Relaxed structures from a DFT study of a Si dangling bond (backed by three N) near the interface of Si3N4 on the polar faces of GaN

They can include metastable forms and reference structures, such as a clean host or a free molecule. Learned potentials proposed many of the starting structures, and made any amorphous part.

A reaction's end (Ga75H22N146Si50, charge +1), relaxed in r2SCAN:
293
Lattice="11.4786 0 0 -0.4415 11.4701 0 -0.2932 -0.2245 23.9293" pbc="T T T"
H 7.241 10.303 0.02
N 10.158 1.236 0.438
N 0.034 6.631 0.544
N 9.167 4.41 0.669
N 1.684 0.433 0.832
N 6.987 1.978 0.771
N 3.827 2.71 0.843
N 0.755 3.569 0.834
N 6.104 4.987 0.771
N 3.056 5.778 0.85
N 2.166 8.859 0.834
N 10.537 9.638 0.782
N 4.3 11.094 0.783
N 8.297 7.364 0.918
N 5.259 8.084 0.902
N 7.415 10.411 1.008
Ga 8.732 2.491 1.262
Ga 9.232 10.972 1.321
Ga 6.527 0.281 1.446
Ga 0.402 1.676 1.365
Ga 5.68 3.16 1.425
Ga 10.952 4.879 1.428
Ga 1.784 7.034 1.374
Ga 10.131 7.847 1.355
Ga 0.839 10.185 1.391
Ga 3.364 0.895 1.471
Ga 2.579 4.092 1.474
Ga 7.835 5.573 1.457
Ga 4.727 6.285 1.454
Ga 3.912 9.346 1.503
Ga 6.993 8.624 1.567
N 0.353 1.744 3.335
N 8.791 2.507 3.264
N 10.96 4.835 3.338
N 10.102 7.849 3.309
N 9.217 10.942 3.295
N 6.53 0.204 3.395
N 3.469 0.95 3.41
N 5.649 3.261 3.37
N 2.565 4.007 3.408
N 7.867 5.552 3.369
N 4.807 6.321 3.4
N 1.69 7.091 3.352
N 3.906 9.368 3.417
N 0.812 10.126 3.36
N 6.998 8.617 3.464
Ga 1.676 0.451 3.998
Ga 10.089 1.239 3.995
Ga 7.009 1.998 3.972
Ga 3.894 2.736 4.037
Ga 0.798 3.51 4.004
Ga 9.204 4.271 3.985
Ga 6.098 5.032 4.028
Ga 3.015 5.809 4.003
Ga -0.056 6.606 4.021
Ga 8.347 7.339 4.021
Ga 2.118 8.866 4.028
Ga 10.528 9.65 3.98
Ga 7.453 10.433 4.01
Ga 5.226 8.092 4.07
Ga 4.342 11.162 4.063
N 7.005 1.99 5.933
N 9.211 4.277 5.93
N 10.526 9.649 5.935
N 1.684 0.459 5.964
N 10.09 1.227 5.954
N 3.899 2.745 5.981
N 0.806 3.512 5.954
N 6.112 5.034 5.963
N 3.018 5.806 5.956
N -0.069 6.584 5.962
N 8.34 7.345 5.956
N 5.224 8.098 5.997
N 2.127 8.877 5.972
N 7.451 10.417 5.957
N 4.341 11.162 6.001
Ga 6.558 0.21 6.606
Ga 3.443 0.967 6.628
Ga 0.377 1.733 6.629
Ga 8.761 2.495 6.591
Ga 5.67 3.245 6.599
Ga 2.573 4.024 6.609
Ga 10.976 4.79 6.594
Ga 7.882 5.555 6.569
Ga 4.782 6.302 6.607
Ga 1.708 7.089 6.601
Ga 10.1 7.88 6.604
Ga 7.003 8.628 6.582
Ga 3.892 9.374 6.619
Ga 0.806 10.153 6.627
Ga 9.213 10.914 6.613
N 8.758 2.498 8.539
N 5.667 3.238 8.546
N 10.991 4.791 8.543
N 7.879 5.567 8.502
N 4.788 6.29 8.55
N 1.716 7.09 8.539
N 6.997 8.629 8.522
N 6.547 0.195 8.563
N 3.445 0.968 8.58
N 0.388 1.729 8.599
N 2.576 4.019 8.562
N 10.108 7.906 8.551
N 3.892 9.358 8.555
N 0.816 10.151 8.595
N 9.214 10.911 8.57
Ga 9.204 4.302 9.131
Ga -0.055 6.602 9.141
Ga 8.334 7.356 9.124
Ga 5.234 8.084 9.144
Ga 10.086 1.229 9.198
Ga 6.993 1.979 9.192
Ga 3.897 2.751 9.22
Ga 0.832 3.515 9.246
Ga 6.128 5.018 9.16
Ga 3.013 5.801 9.202
Ga 2.133 8.861 9.226
Ga 7.444 10.398 9.19
Ga 4.318 11.143 9.18
Ga 1.707 0.445 9.288
Ga 10.545 9.681 9.285
N 8.346 7.378 11.038
N 10.065 1.243 11.137
N 9.198 4.34 11.054
N 6.143 4.985 11.11
N 3.007 5.801 11.147
N -0.059 6.636 11.059
N 5.248 8.046 11.08
N 4.279 11.094 11.116
N 6.995 1.958 11.159
N 3.898 2.756 11.175
N 0.829 3.527 11.243
N 2.147 8.832 11.181
N 7.432 10.393 11.157
N 1.721 0.431 11.273
N 10.556 9.743 11.317
Ga 6.479 0.152 11.717
Ga 8.775 2.563 11.699
Ga 10.961 4.868 11.652
Ga 7.872 5.623 11.715
Ga 4.798 6.25 11.706
Ga 10.093 7.899 11.732
Ga 7 8.588 11.704
Ga 3.934 9.282 11.75
Ga 5.671 3.217 11.774
Ga 1.677 7.05 11.814
Ga 3.495 0.965 11.866
Ga 0.351 1.712 11.856
Ga 2.606 4.052 11.922
Ga 9.129 10.999 11.866
Ga 0.93 10.104 12.006
H 0.202 1.518 13.393
N 6.105 -0.023 13.55
H 3.797 1.125 13.452
N 8.944 2.947 13.553
N 10.794 5.198 13.585
N 8.083 5.775 13.633
N 5.017 6.095 13.604
N 10.001 7.82 13.631
N 6.987 8.282 13.597
N 1.407 7.12 13.739
N 4.063 8.673 13.746
N 2.961 4.262 13.798
N 9.026 -0.012 13.935
N 5.586 3.126 13.865
H -0.011 4.534 13.998
N 1.573 9.81 13.957
H 6.559 3.371 14.086
Si 9.15 4.57 14.078
Si 8.404 7.417 14.146
H 4.269 9.613 14.122
Si 5.5 7.604 14.193
Si -0.214 6.833 14.259
H 0.448 2.654 14.439
Si 4.568 4.637 14.353
Si 2.387 8.33 14.476
H 9.326 10.96 14.478
Si 5.593 1.315 14.564
Si 6.962 11.161 14.62
Si 8.83 1.706 14.708
N 0.556 3.388 15.145
Si 0.899 10.593 15.246
N 7.252 1.361 15.281
Si 2.181 3.89 15.259
N 1.522 0.801 15.5
N 9.206 4.326 15.747
N 10.674 10.638 15.674
N 4.658 0.446 15.91
N 10.093 1.831 15.91
N 3.373 2.724 15.852
N 5.698 7.635 15.909
N 8.474 7.851 15.858
N 6.596 10.161 15.937
N -0.378 6.785 16.014
N 4.721 4.814 16.09
Si 10.617 3.454 16.159
N 2.804 8.035 16.171
Si -0.102 0.801 16.271
Si 3.021 1.161 16.276
H 9.058 5.123 16.351
N 1.96 5.242 16.39
Si 7.042 8.573 16.444
Si 9.817 7.586 16.888
Si 4.376 7.918 16.894
N 1.297 10.031 16.896
Si 5.271 10.849 16.913
Si 4.543 3.324 16.982
H 6.426 2.046 17.08
Si 0.511 5.745 17.142
Si 3.454 5.376 17.191
Si -0.356 10.197 17.291
N 4.254 9.562 17.538
N 11.079 4.202 17.603
Si 2.514 9.161 17.596
N 5.706 2.353 17.742
N 2.593 1.335 17.927
H 6.795 6.081 17.864
N 10.317 8.912 17.937
N -0.146 0.311 18.001
N 9.405 6.44 18.088
N 4.064 6.683 18.093
N 6.856 0.1 18.179
N 3.499 3.99 18.2
N 7.099 8.741 18.165
H 2.04 0.596 18.334
H 8.8 2.112 18.523
N 0.617 6.727 18.591
Si 7.938 6.011 18.786
Si 2.668 2.716 18.926
Si 7.376 10.342 18.883
Si 10.065 3.873 19.025
N 9.63 2.196 19.11
Si 5.908 1.238 19.153
N 8.336 4.415 19.276
N 2.11 8.84 19.338
Si 10.358 0.679 19.411
Si 10.578 6.501 19.364
N 8.98 10.661 19.506
Si 10.126 9.299 19.632
Si 6.505 8.11 19.729
Si 4.263 6.267 19.801
Si 1.613 7.26 19.941
N 4.975 -0.085 19.959
N 1.298 3.016 19.962
N 3.811 2.279 20.115
N 5.425 4.87 20.148
N 10.909 4.961 20.073
Si 7.056 3.991 20.28
N 2.569 5.847 20.276
N 7.519 6.848 20.282
N 9.925 7.771 20.307
N 4.901 7.893 20.281
N 6.64 9.738 20.324
N 6.394 2.441 20.403
N 2.137 0.308 20.512
Si 1.115 4.641 20.602
N -0.026 9.883 20.606
Si 1.718 10.053 20.584
Si 3.769 0.721 20.798
Si 4.875 3.345 20.764
Si 4.779 9.722 20.81
Si 1.121 1.586 21.047
N 10.977 0.938 21.131
H -0.386 10.694 21.123
Si 8.742 7.418 21.47
H 0.182 8.232 21.528
N 0.716 7.363 21.566
N 3.138 9.867 21.679
H 7.37 5.485 21.805
Si 7.259 10.1 21.919
N 8.354 0.287 22.15
N 7.342 4.489 22.092
N 0.772 4.821 22.315
N 8.229 8.766 22.325
N 4.47 3.621 22.412
N 9.56 6.036 22.363
N 5.53 10.135 22.409
H 7.562 0.81 22.546
N 4.077 0.93 22.473
Si 9.8 1.245 22.502
N 1.66 2.285 22.537
N 10.111 3.033 22.511
H 5.4 6.129 22.551
Si -0.136 6.243 22.66
Si 9.039 4.408 22.854
Si 0.384 3.349 23.046
Si 5.628 4.742 22.991
Si 4.049 10.816 22.966
Si 3.392 2.369 23.061
H 1.933 8.633 23.741
H 10.174 9.401 23.69
H 7.955 7.314 23.839
H 4.994 7.915 23.812

A reaction's end (Ga75H22N146Si50, charge +1), relaxed in r2SCAN:
293
Lattice="11.4786 0 0 -0.4415 11.4701 0 -0.2932 -0.2245 23.9293" pbc="T T T"
N 10.128 1.25 0.445
N 0.041 6.645 0.54
N 6.901 2.3 0.575
N 9.222 4.437 0.691
N 1.657 0.432 0.831
N 0.766 3.568 0.846
N 6.175 4.902 0.779
N 2.171 8.871 0.825
N 10.52 9.649 0.774
N 4.295 11.097 0.771
N 3.804 2.687 0.879
N 3.058 5.767 0.851
N 8.29 7.385 0.92
N 5.264 8.091 0.869
N 7.395 10.496 0.977
Ga 8.769 2.567 1.238
Ga 6.487 0.369 1.323
Ga 4.779 6.242 1.317
Ga 10.13 7.852 1.342
Ga 9.231 10.993 1.323
Ga 0.39 1.688 1.369
Ga 10.981 4.903 1.429
Ga 1.799 7.039 1.36
Ga 0.825 10.18 1.383
Ga 3.333 0.877 1.477
Ga 2.561 4.092 1.476
Ga 7.854 5.587 1.466
Ga 6.987 8.666 1.531
Ga 3.919 9.337 1.499
Ga 5.525 3.237 1.648
N 8.761 2.519 3.227
N 6.526 0.279 3.292
N 0.344 1.757 3.339
N 10.967 4.846 3.342
N 4.825 6.324 3.33
N 1.698 7.101 3.342
N 10.106 7.86 3.301
N 9.214 10.956 3.288
N 3.454 0.956 3.416
N 2.566 4.014 3.416
N 7.875 5.573 3.384
N 6.997 8.649 3.434
N 3.911 9.383 3.408
N 0.807 10.132 3.354
N 5.629 3.268 3.499
Ga 1.661 0.452 4.003
Ga 10.081 1.253 3.986
Ga 7.017 2.009 4.012
Ga 0.796 3.525 4.011
Ga 9.207 4.291 3.979
Ga 6.105 5.082 4.049
Ga 3.037 5.824 3.974
Ga -0.049 6.62 4.018
Ga 8.349 7.368 4.01
Ga 5.229 8.09 4.036
Ga 2.119 8.875 4.021
Ga 10.524 9.657 3.976
Ga 7.439 10.467 3.969
Ga 4.349 11.181 4.034
Ga 3.846 2.731 4.094
N 10.084 1.241 5.943
N 7.007 1.997 5.949
N 9.209 4.283 5.924
N 3.024 5.816 5.94
N 8.339 7.362 5.947
N 10.521 9.661 5.93
N 7.439 10.438 5.923
N 1.68 0.465 5.965
N 3.887 2.749 6.015
N 0.805 3.521 5.958
N 6.112 5.05 5.975
N -0.068 6.596 5.96
N 5.224 8.104 5.97
N 2.127 8.888 5.964
N 4.349 11.176 5.976
Ga 6.555 0.216 6.615
Ga 3.44 0.964 6.637
Ga 0.374 1.742 6.631
Ga 8.766 2.507 6.603
Ga 5.667 3.259 6.607
Ga 2.566 4.043 6.62
Ga 10.975 4.801 6.594
Ga 7.885 5.571 6.569
Ga 4.778 6.317 6.611
Ga 1.713 7.096 6.595
Ga 10.099 7.891 6.603
Ga 6.998 8.643 6.566
Ga 3.896 9.382 6.601
Ga 0.801 10.158 6.627
Ga 9.205 10.924 6.6
N 8.759 2.504 8.544
N 5.666 3.244 8.549
N 10.99 4.797 8.542
N 7.881 5.573 8.5
N 1.717 7.095 8.533
N 10.107 7.912 8.548
N 6.995 8.637 8.508
N 3.892 9.365 8.54
N 6.545 0.2 8.564
N 3.444 0.968 8.583
N 0.386 1.733 8.598
N 2.573 4.028 8.569
N 4.786 6.298 8.55
N 0.814 10.154 8.593
N 9.21 10.917 8.559
Ga 9.205 4.309 9.137
Ga -0.055 6.608 9.142
Ga 8.333 7.364 9.123
Ga 5.234 8.092 9.143
Ga 10.085 1.231 9.202
Ga 6.992 1.985 9.197
Ga 3.895 2.756 9.225
Ga 6.128 5.026 9.163
Ga 3.011 5.809 9.21
Ga 2.135 8.865 9.224
Ga 7.444 10.402 9.192
Ga 4.316 11.143 9.185
Ga 1.704 0.446 9.292
Ga 0.829 3.52 9.251
Ga 10.542 9.686 9.286
N 8.345 7.379 11.036
N 10.065 1.242 11.138
N 9.199 4.34 11.056
N 6.143 4.986 11.11
N -0.058 6.635 11.059
N 5.247 8.049 11.077
N 4.278 11.093 11.116
N 6.994 1.96 11.16
N 3.896 2.758 11.176
N 0.827 3.527 11.244
N 3.005 5.803 11.151
N 2.148 8.833 11.179
N 7.432 10.394 11.156
N 1.719 0.43 11.271
N 10.555 9.743 11.317
Ga 6.478 0.154 11.718
Ga 8.775 2.563 11.703
Ga 10.961 4.868 11.659
Ga 7.872 5.623 11.719
Ga 4.798 6.251 11.709
Ga 10.094 7.898 11.735
Ga 7 8.587 11.708
Ga 5.669 3.218 11.78
Ga 1.675 7.052 11.821
Ga 3.934 9.281 11.757
Ga 3.493 0.965 11.869
Ga 0.351 1.711 11.86
Ga 2.604 4.052 11.931
Ga 9.128 10.999 11.874
Ga 0.931 10.103 12.013
H 0.21 1.513 13.397
N 6.105 -0.022 13.548
H 3.779 1.118 13.451
N 8.949 2.939 13.555
N 10.797 5.19 13.59
N 8.085 5.766 13.634
N 5.014 6.09 13.604
N 10.002 7.811 13.633
N 6.987 8.271 13.596
N 1.405 7.117 13.744
N 4.063 8.669 13.747
N 2.954 4.259 13.807
N 9.029 -0.02 13.934
N 5.582 3.122 13.867
H -0.01 4.525 14.007
N 1.575 9.807 13.961
H 6.554 3.37 14.091
Si 9.152 4.562 14.086
Si 8.406 7.407 14.149
H 4.269 9.607 14.128
Si 5.499 7.596 14.197
Si -0.214 6.825 14.269
Si 4.561 4.635 14.36
H 0.445 2.648 14.457
Si 2.389 8.324 14.484
H 9.328 10.952 14.482
Si 5.596 1.311 14.572
Si 6.963 11.156 14.618
Si 8.836 1.7 14.714
N 0.552 3.385 15.161
N 7.255 1.355 15.281
Si 2.178 3.885 15.274
Si 0.902 10.588 15.254
N 1.526 0.794 15.523
N 10.675 10.63 15.679
N 9.204 4.314 15.753
N 4.658 0.436 15.908
N 10.095 1.819 15.918
N 3.373 2.72 15.86
N 5.699 7.625 15.909
N 8.475 7.836 15.859
N 6.593 10.151 15.925
N -0.384 6.765 16.021
N 4.717 4.813 16.093
Si 10.612 3.443 16.179
N 2.812 8.019 16.175
Si -0.101 0.789 16.286
Si 3.028 1.159 16.295
H 9.043 5.103 16.365
N 1.959 5.23 16.41
Si 7.044 8.564 16.438
Si 9.807 7.558 16.901
Si 4.383 7.902 16.907
N 1.296 10.011 16.896
Si 5.273 10.837 16.91
Si 4.547 3.322 16.987
H 6.423 2.032 17.06
Si 3.456 5.371 17.208
Si 0.505 5.729 17.157
Si -0.357 10.176 17.296
N 4.257 9.553 17.539
N 11.071 4.187 17.624
Si 2.516 9.145 17.596
N 5.707 2.339 17.727
H 6.806 6.007 17.867
N 10.313 8.89 17.939
N -0.135 0.296 18.008
N 2.625 1.334 17.955
N 9.394 6.41 18.099
N 4.076 6.671 18.111
N 6.865 0.091 18.167
N 3.515 3.983 18.214
N 7.099 8.74 18.152
H 2.068 0.596 18.36
H 8.772 2.112 18.617
N 0.61 6.719 18.596
Si 7.929 5.963 18.817
Si 7.385 10.334 18.871
Si 2.679 2.723 18.954
Si 5.935 1.239 19.136
N 9.643 2.18 19.139
Si 10.074 3.86 19.067
N 2.113 8.825 19.33
Si 10.371 0.658 19.418
N 8.362 4.406 19.383
Si 10.57 6.49 19.377
N 8.987 10.646 19.496
Si 10.118 9.274 19.638
Si 6.51 8.105 19.711
Si 4.289 6.238 19.832
Si 1.617 7.244 19.939
N 4.975 -0.068 19.953
N 1.279 3.007 19.963
N 10.929 4.959 20.091
N 3.765 2.329 20.209
N 5.441 4.871 20.222
N 2.574 5.832 20.28
N 7.503 6.846 20.265
N 9.907 7.752 20.323
N 4.905 7.895 20.271
N 6.637 9.739 20.31
N 6.4 2.421 20.376
N 2.146 0.294 20.511
Si 7.123 3.983 20.463
Si 1.125 4.635 20.614
N -0.024 9.867 20.596
Si 1.719 10.036 20.573
Si 3.772 0.735 20.798
Si 4.913 3.345 20.811
Si 4.777 9.707 20.788
N 11 0.916 21.143
Si 1.139 1.58 21.053
H -0.382 10.676 21.117
Si 8.702 7.37 21.472
H 0.175 8.22 21.517
N 0.713 7.353 21.562
N 3.133 9.812 21.667
Si 7.26 10.081 21.905
H 7.554 0.905 22.027
N 8.367 0.286 22.101
N 7.46 4.039 22.237
H 5.813 6.775 22.248
N 0.789 4.822 22.33
N 8.223 8.753 22.323
N 9.547 6.008 22.363
N 5.524 10.113 22.398
N 4.036 0.854 22.489
Si 9.813 1.253 22.484
N 1.698 2.289 22.544
N 10.181 3.016 22.533
N 4.679 3.419 22.518
Si -0.148 6.232 22.646
Si 9.052 4.37 22.84
H 5.894 6.312 22.823
Si 4.023 10.755 22.941
Si 3.421 2.318 23.077
Si 0.415 3.344 23.053
Si 6.182 3.571 23.346
H 1.934 8.64 23.731
H 10.153 9.406 23.682
H 7.945 7.292 23.836
H 5.008 7.962 23.782
H 6.987 10.135 23.914

A reaction's end (Ga75H22N146Si50, charge +1), relaxed in HSE06:
293
Lattice="11.4786 0 0 -0.4415 11.4701 0 -0.2932 -0.2245 23.9293" pbc="T T T"
H 7.399 10.224 0.022
N 10.216 1.219 0.481
N 0.076 6.628 0.551
N 9.274 4.382 0.71
N 6.255 4.916 0.745
N 1.737 0.433 0.839
N 7.064 1.939 0.805
N 3.928 2.719 0.81
N 2.218 8.849 0.826
N 10.591 9.631 0.799
N 4.344 11.08 0.763
N 0.847 3.565 0.85
N 3.125 5.763 0.853
N 8.368 7.343 0.947
N 5.329 8.06 0.875
N 7.482 10.379 1.012
Ga 8.794 2.485 1.294
Ga 6.582 0.241 1.432
Ga 3.427 0.904 1.44
Ga 0.469 1.68 1.381
Ga 5.764 3.136 1.438
Ga 11.034 4.869 1.442
Ga 4.832 6.234 1.374
Ga 1.848 7.019 1.358
Ga 10.191 7.839 1.377
Ga 0.898 10.181 1.394
Ga 9.286 10.955 1.358
Ga 2.667 4.075 1.47
Ga 7.935 5.549 1.483
Ga 3.971 9.321 1.482
Ga 7.053 8.595 1.573
N 0.4 1.738 3.345
N 8.842 2.497 3.288
N 1.74 7.08 3.341
N 10.153 7.842 3.328
N 9.264 10.932 3.319
N 6.577 0.182 3.388
N 3.519 0.945 3.391
N 5.704 3.246 3.379
N 2.623 3.993 3.405
N 11.019 4.826 3.353
N 7.929 5.54 3.392
N 4.872 6.301 3.354
N 3.954 9.353 3.399
N 0.858 10.12 3.362
N 7.047 8.602 3.47
Ga 1.729 0.446 3.99
Ga 10.138 1.231 4.009
Ga 7.056 1.977 3.971
Ga 3.946 2.724 4.035
Ga 0.855 3.505 4.007
Ga 9.261 4.26 4
Ga 6.149 5.021 4.022
Ga 3.077 5.801 3.974
Ga -0.002 6.597 4.026
Ga 8.396 7.329 4.031
Ga 2.165 8.854 4.016
Ga 10.577 9.642 3.992
Ga 7.494 10.418 4.016
Ga 4.385 11.148 4.047
Ga 5.27 8.069 4.05
N 7.035 1.981 5.934
N 9.244 4.271 5.943
N 3.051 5.804 5.938
N 10.556 9.646 5.944
N 1.716 0.456 5.959
N 10.121 1.222 5.965
N 3.93 2.74 5.978
N 0.838 3.509 5.957
N 6.142 5.03 5.96
N -0.038 6.581 5.967
N 8.37 7.341 5.965
N 5.251 8.09 5.983
N 2.155 8.873 5.962
N 7.479 10.411 5.963
N 4.369 11.156 5.99
Ga 6.582 0.204 6.601
Ga 3.472 0.962 6.619
Ga 0.408 1.73 6.628
Ga 8.788 2.489 6.593
Ga 5.7 3.24 6.592
Ga 2.605 4.024 6.598
Ga 11.007 4.788 6.597
Ga 7.909 5.551 6.569
Ga 4.809 6.297 6.598
Ga 1.74 7.085 6.593
Ga 10.129 7.876 6.607
Ga 7.026 8.621 6.577
Ga 3.918 9.367 6.605
Ga 0.836 10.15 6.621
Ga 9.24 10.909 6.616
N 8.767 2.499 8.542
N 5.677 3.239 8.541
N 10.999 4.794 8.546
N 7.888 5.568 8.503
N 4.794 6.291 8.543
N 1.723 7.093 8.534
N 7.002 8.629 8.519
N 3.897 9.359 8.545
N 6.556 0.196 8.56
N 3.455 0.97 8.573
N 0.398 1.731 8.599
N 2.586 4.024 8.555
N 10.115 7.908 8.553
N 0.824 10.154 8.592
N 9.222 10.912 8.575
Ga 9.211 4.303 9.129
Ga -0.049 6.606 9.139
Ga 8.339 7.358 9.12
Ga 5.238 8.086 9.135
Ga 10.094 1.231 9.196
Ga 7 1.981 9.188
Ga 3.905 2.755 9.208
Ga 0.839 3.519 9.238
Ga 6.133 5.02 9.151
Ga 3.017 5.806 9.194
Ga 2.137 8.864 9.221
Ga 7.449 10.398 9.186
Ga 4.325 11.143 9.167
Ga 1.716 0.447 9.28
Ga 10.552 9.682 9.283
N 8.329 7.385 11.035
N 10.056 1.251 11.138
N 9.187 4.344 11.054
N 6.129 4.991 11.101
N 2.987 5.814 11.14
N -0.078 6.644 11.059
N 5.23 8.054 11.072
N 4.269 11.098 11.103
N 6.984 1.967 11.157
N 3.887 2.768 11.166
N 0.815 3.538 11.233
N 2.126 8.845 11.182
N 7.421 10.398 11.156
N 1.715 0.44 11.266
N 10.542 9.75 11.317
Ga 10.946 4.877 11.647
Ga 6.468 0.16 11.704
Ga 8.764 2.57 11.699
Ga 7.857 5.629 11.703
Ga 4.782 6.257 11.69
Ga 10.072 7.907 11.733
Ga 6.981 8.591 11.701
Ga 3.914 9.289 11.736
Ga 3.491 0.974 11.841
Ga 0.345 1.723 11.843
Ga 5.659 3.228 11.767
Ga 1.653 7.061 11.813
Ga 2.587 4.063 11.906
Ga 9.116 11.008 11.855
Ga 0.906 10.121 12.005
H 3.802 1.149 13.446
H 0.204 1.523 13.389
N 6.07 -0.008 13.531
N 8.918 2.958 13.557
N 10.756 5.214 13.582
N 8.042 5.777 13.621
N 4.973 6.102 13.587
N 9.942 7.83 13.634
N 6.934 8.278 13.592
N 1.341 7.157 13.735
N 4.001 8.692 13.731
N 2.904 4.284 13.789
N 8.983 0.014 13.944
N 5.534 3.139 13.86
H -0.054 4.553 14.001
N 1.487 9.851 13.976
H 6.499 3.386 14.102
Si 9.116 4.585 14.07
Si 8.348 7.413 14.143
H 4.22 9.624 14.111
Si 5.438 7.612 14.175
Si 4.509 4.651 14.337
Si -0.275 6.849 14.261
H 0.397 2.661 14.438
Si 5.527 1.323 14.534
Si 2.314 8.376 14.461
H 9.275 10.992 14.498
Si 6.914 11.182 14.61
Si 8.777 1.723 14.713
N 0.502 3.4 15.138
N 7.192 1.374 15.268
Si 2.124 3.913 15.251
Si 0.815 10.616 15.283
N 1.452 0.822 15.55
N 9.17 4.355 15.742
N 10.591 10.684 15.718
N 3.308 2.748 15.839
N 4.595 0.456 15.875
N 10.021 1.86 15.945
N 5.617 7.647 15.892
N 8.403 7.833 15.86
N 6.535 10.157 15.902
N 11.013 6.779 16.021
Si 10.567 3.475 16.144
N 4.655 4.841 16.07
N 2.713 8.096 16.143
Si -0.167 0.838 16.311
Si 2.973 1.187 16.285
H 9.001 5.139 16.354
N 1.893 5.261 16.387
Si 6.972 8.57 16.423
Si 9.723 7.564 16.919
Si 4.286 7.962 16.852
N 1.192 10.057 16.936
Si 5.215 10.853 16.87
H 6.355 2.042 16.999
Si 4.487 3.349 16.952
Si 0.451 5.778 17.141
Si 3.394 5.403 17.172
Si -0.462 10.229 17.333
N 4.179 9.594 17.501
N 11.054 4.17 17.609
Si 2.44 9.189 17.588
N 5.629 2.33 17.664
N 2.577 1.371 17.943
H 6.737 5.893 17.922
N 3.93 6.752 18.045
N 10.208 8.925 17.951
N 6.816 0.087 18.129
N 11.216 0.373 18.051
N 9.307 6.402 18.119
N 7.042 8.741 18.144
N 3.478 4.028 18.188
H 2.045 0.629 18.368
H 8.845 2.111 18.587
N 0.506 6.797 18.561
Si 7.861 5.885 18.872
Si 7.327 10.334 18.863
Si 2.699 2.747 18.951
Si 10.123 3.925 19.048
Si 5.835 1.217 19.057
N 2.061 8.868 19.329
N 9.45 2.205 19.414
N 8.438 4.357 19.361
Si 10.498 6.518 19.371
Si 10.328 0.643 19.539
N 8.928 10.655 19.563
Si 6.461 8.104 19.706
Si 10.065 9.288 19.66
Si 4.071 6.391 19.752
N 4.943 -0.098 19.906
Si 1.476 7.325 19.928
N 1.334 3.054 19.99
N 3.928 2.333 20.077
N 10.951 4.998 20.08
N 5.169 5.09 20.131
N 6.454 2.393 20.238
N 2.433 5.923 20.23
N 4.83 7.955 20.225
N 7.426 6.809 20.292
N 9.837 7.766 20.331
N 6.618 9.733 20.307
N 2.163 0.353 20.504
Si 7.859 3.236 20.5
Si 1.136 4.693 20.619
H 5.982 5.547 20.559
N -0.042 9.904 20.572
Si 1.715 10.09 20.577
Si 5.053 3.438 20.655
Si 3.807 0.766 20.779
Si 4.753 9.735 20.782
Si 1.168 1.625 21.074
H -0.404 10.678 21.137
N 11.023 0.926 21.189
Si 8.653 7.348 21.495
N 0.64 7.406 21.566
H 0.093 8.263 21.553
N 3.124 9.882 21.67
Si 7.247 10.084 21.903
N 7.624 3.891 22.126
N 8.402 0.28 22.197
N 0.798 4.858 22.328
N 8.166 8.725 22.331
N 4.13 0.928 22.446
N 4.739 3.563 22.36
N 9.546 6.003 22.383
N 5.524 10.137 22.374
N 1.787 2.342 22.527
H 6.039 5.9 22.478
Si 9.872 1.223 22.588
N 10.261 3.001 22.551
H 7.649 0.762 22.706
Si -0.161 6.249 22.667
Si 9.122 4.334 22.88
Si 6.056 4.497 22.946
Si 4.06 10.815 22.944
Si 3.552 2.412 23.017
Si 0.495 3.367 23.065
H 1.975 8.632 23.735
H 10.221 9.395 23.711
H 5.087 7.92 23.789
H 8.017 7.266 23.869
